Relaxed structures from a DFT study of the gas-phase protolysis SiF4 + HCOOH → SiF3OCHO + HF

They can include metastable forms and fragments. Learned potentials proposed many of the starting structures.

A free molecule (1 C, 3 F, 1 H, 2 O and 1 Si atoms, singlet), relaxed in ωB97X-D3(BJ):
8
pbc="F F F"
O -1.018 -0.263 -1.608
C -0.577 0.763 -1.184
H -0.685 1.755 -1.66
O 0.136 0.858 -0.032
Si 0.445 -0.478 0.879
F -0.877 -1.136 1.408
F 1.297 -1.533 0.092
F 1.28 0.034 2.106
